Relaxed structures: LiCdInSe3

Biaxial strain was applied to LiCdInSe3 in the (010) plane. Positive strain is tensile. Indices refer to the conventional cell of the ordered crystal (Cm). The atoms and the rest of the lattice relaxed, so that the only stress is the imposed one.

LiCdInSe3 (Cm), relaxed in PBEsol:
{"group": "Cm", "cell": {"a": 13.976, "b": 4.213, "c": 5.961, "beta": 115.11}, "sites": [["Cd", "2a", 0.1621, 0.5, 0.6803], ["In", "2a", 0.3366, 0, 0.3658], ["Li", "2a", 0.0004, 0, 0.001], ["Se", "2a", 0.1616, 0, 0.4144], ["Se", "2a", 0.3387, 0.5, 0.1008], ["Se", "2a", 0.4984, 0, 0.7806]]}

LiCdInSe3 (Cm), +1% biaxial strain in the (010) plane, relaxed in HSE06:
{"group": "Cm", "cell": {"a": 14.251, "b": 4.208, "c": 6.087, "beta": 115.19}, "sites": [["Cd", "2a", 0.3383, 0, 0.3196], ["In", "2a", 0.1632, 0.5, 0.6328], ["Li", "2a", 0.4996, 0.5, 0.9962], ["Se", "2a", 0.0026, 0.5, 0.2275], ["Se", "2a", 0.1631, 0, 0.8967], ["Se", "2a", 0.3353, 0.5, 0.5843]]}

LiCdInSe3 (Cm), +1% biaxial strain in the (010) plane, relaxed in PBEsol:
{"group": "Cm", "cell": {"a": 14.116, "b": 4.182, "c": 6.021, "beta": 115.11}, "sites": [["Cd", "2a", 0.162, 0.5, 0.6815], ["In", "2a", 0.3366, 0, 0.3669], ["Li", "2a", 0.0005, 0, 0.0036], ["Se", "2a", 0.1629, 0, 0.415], ["Se", "2a", 0.3376, 0.5, 0.0996], ["Se", "2a", 0.4983, 0, 0.7765]]}

LiCdInSe3 (Cm), +1% biaxial strain in the (010) plane, relaxed in r2SCAN:
{"group": "Cm", "cell": {"a": 14.236, "b": 4.204, "c": 6.08, "beta": 115.18}, "sites": [["Cd", "2a", 0.3383, 0, 0.3191], ["In", "2a", 0.1632, 0.5, 0.633], ["Li", "2a", 0.4996, 0.5, 0.9956], ["Se", "2a", 0.0024, 0.5, 0.2265], ["Se", "2a", 0.1628, 0, 0.8979], ["Se", "2a", 0.3358, 0.5, 0.5848]]}

LiCdInSe3 (Cm), +2% biaxial strain in the (010) plane, relaxed in HSE06:
{"group": "Cm", "cell": {"a": 14.392, "b": 4.182, "c": 6.147, "beta": 115.19}, "sites": [["Cd", "2a", 0.3384, 0, 0.3185], ["In", "2a", 0.1633, 0.5, 0.6318], ["Li", "2a", 0.4995, 0.5, 0.9949], ["Se", "2a", 0.0027, 0.5, 0.2314], ["Se", "2a", 0.1641, 0, 0.8972], ["Se", "2a", 0.3342, 0.5, 0.5832]]}

LiCdInSe3 (Cm), +2% biaxial strain in the (010) plane, relaxed in PBEsol:
{"group": "Cm", "cell": {"a": 14.256, "b": 4.152, "c": 6.08, "beta": 115.11}, "sites": [["Cd", "2a", 0.3382, 0, 0.3174], ["In", "2a", 0.1634, 0.5, 0.6321], ["Li", "2a", 0.4994, 0.5, 0.9943], ["Se", "2a", 0.0019, 0.5, 0.2276], ["Se", "2a", 0.1635, 0, 0.9014], ["Se", "2a", 0.3359, 0.5, 0.5842]]}

LiCdInSe3 (Cm), +2% biaxial strain in the (010) plane, relaxed in r2SCAN:
{"group": "Cm", "cell": {"a": 14.377, "b": 4.177, "c": 6.14, "beta": 115.18}, "sites": [["Cd", "2a", 0.3384, 0, 0.318], ["In", "2a", 0.1633, 0.5, 0.632], ["Li", "2a", 0.4994, 0.5, 0.9941], ["Se", "2a", 0.0026, 0.5, 0.2304], ["Se", "2a", 0.1638, 0, 0.8987], ["Se", "2a", 0.3346, 0.5, 0.5839]]}

LiCdInSe3 (Cm), +3% biaxial strain in the (010) plane, relaxed in HSE06:
{"group": "Cm", "cell": {"a": 14.533, "b": 4.158, "c": 6.208, "beta": 115.19}, "sites": [["Cd", "2a", 0.3385, 0, 0.3176], ["In", "2a", 0.1633, 0.5, 0.6308], ["Li", "2a", 0.4993, 0.5, 0.9942], ["Se", "2a", 0.0029, 0.5, 0.2351], ["Se", "2a", 0.1652, 0, 0.8974], ["Se", "2a", 0.333, 0.5, 0.5819]]}

LiCdInSe3 (Cm), +3% biaxial strain in the (010) plane, relaxed in PBEsol:
{"group": "Cm", "cell": {"a": 14.395, "b": 4.126, "c": 6.14, "beta": 115.11}, "sites": [["Cd", "2a", 0.1618, 0.5, 0.6837], ["In", "2a", 0.3366, 0, 0.3689], ["Li", "2a", 0.0007, 0, 0.0071], ["Se", "2a", 0.1653, 0, 0.4169], ["Se", "2a", 0.3355, 0.5, 0.098], ["Se", "2a", 0.498, 0, 0.7685]]}

LiCdInSe3 (Cm), +3% biaxial strain in the (010) plane, relaxed in r2SCAN:
{"group": "Cm", "cell": {"a": 14.518, "b": 4.152, "c": 6.2, "beta": 115.18}, "sites": [["Cd", "2a", 0.3385, 0, 0.317], ["In", "2a", 0.1633, 0.5, 0.631], ["Li", "2a", 0.4993, 0.5, 0.9931], ["Se", "2a", 0.0028, 0.5, 0.2342], ["Se", "2a", 0.1649, 0, 0.8991], ["Se", "2a", 0.3334, 0.5, 0.5827]]}

LiCdInSe3 (Cm), +3% biaxial strain in the (010) plane, other dimensions held, relaxed in HSE06:
{"group": "Cm", "cell": {"a": 14.533, "b": 4.237, "c": 6.208, "beta": 115.19}, "sites": [["Cd", "2a", 0.3382, 0, 0.3192], ["In", "2a", 0.1636, 0.5, 0.6317], ["Li", "2a", 0.4993, 0.5, 0.997], ["Se", "2a", 0.0028, 0.5, 0.2355], ["Se", "2a", 0.1657, 0, 0.8947], ["Se", "2a", 0.3326, 0.5, 0.5788]]}

LiCdInSe3 (Cm), +3% biaxial strain in the (010) plane, other dimensions held, relaxed in PBEsol:
{"group": "Cm", "cell": {"a": 14.395, "b": 4.213, "c": 6.14, "beta": 115.11}, "sites": [["Cd", "2a", 0.3378, 0, 0.3182], ["In", "2a", 0.1637, 0.5, 0.6323], ["Li", "2a", 0.4994, 0.5, 0.9962], ["Se", "2a", 0.0019, 0.5, 0.2319], ["Se", "2a", 0.1651, 0, 0.8989], ["Se", "2a", 0.3343, 0.5, 0.5795]]}

LiCdInSe3 (Cm), +3% biaxial strain in the (010) plane, other dimensions held, relaxed in r2SCAN:
{"group": "Cm", "cell": {"a": 14.518, "b": 4.235, "c": 6.2, "beta": 115.18}, "sites": [["Cd", "2a", 0.1619, 0.5, 0.6813], ["In", "2a", 0.3364, 0, 0.368], ["Li", "2a", 0.0007, 0, 0.0039], ["Se", "2a", 0.1669, 0, 0.4207], ["Se", "2a", 0.3346, 0.5, 0.1037], ["Se", "2a", 0.4974, 0, 0.7654]]}
